Crystal record: Cr2ZrS4 (C2/m)

The starting structure is a guess, made by putting other elements into another crystal's structure, and relaxing or resizing it with learned potentials.

VASP relaxed the cell in r2SCAN, with PBE PAW potentials (S, Cr, Zr_sv), a 450 eV cutoff, Gaussian smearing of 0.1 eV. That geometry also served for vdW-DF2 (VASP). A copy was also relaxed with PBEsol (VASP).

Computing times, on virtual CPUs of a shared AMD EPYC server
Method | k-points | One run
r2SCAN (VASP) | 10×7×10 | not given
r2SCAN (GPAW) | 10×7×10 | 30 min on 8 CPUs
PBEsol (VASP) | 10×7×10 | not given
vdW-DF2 (VASP) | 10×7×10 | not given
HSE06 (VASP) | 6×4×6 | not given
One run is the wall time to compute the 7-atom cell from scratch, at fixed geometry with those k-points, plus any analysis of its bands, orbitals and charges, which differs between methods.

r2SCAN tends to overstate a metal's moments. The formation energy's elemental references include the S8 molecule. vdW-DF2 is the second nonlocal van der Waals functional, made for molecules. The density of states is a broadened average over interpolated bands, and can be 20% or more from the value at the Fermi level itself. The spins were started parallel.

The crystal is monoclinic (C2/m). Its primitive cell in extended XYZ format, in Å:
7
Lattice="0 3.5257 0 -2.8422 0 5.5042 6.7148 -1.7628 0.0063" pbc="T T T"
S 0.489 0 2.517
S 3.383 1.763 2.993
S 4.795 0 0.147
S -0.922 1.763 5.364
Cr 2.724 0 1.512
Cr 1.148 1.763 3.999
Zr 0 0 0

Property | Method and value
Formation energy (eV/atom) | r2SCAN gives −1.263, PBEsol gives −0.997
Spin moment per atom (μB) | r2SCAN gives 1.04, PBEsol gives 0.85, vdW-DF2 gives 0.90
Volume per atom (Å³) | r2SCAN gives 18.62, PBEsol gives 17.29
Density of states within 0.4 eV of E_F (states/eV per atom) | r2SCAN gives 0.42, PBEsol gives 0.49, vdW-DF2 gives 0.59

It has no band gap in r2SCAN, and the states at the Fermi level are mainly Cr d and Zr d.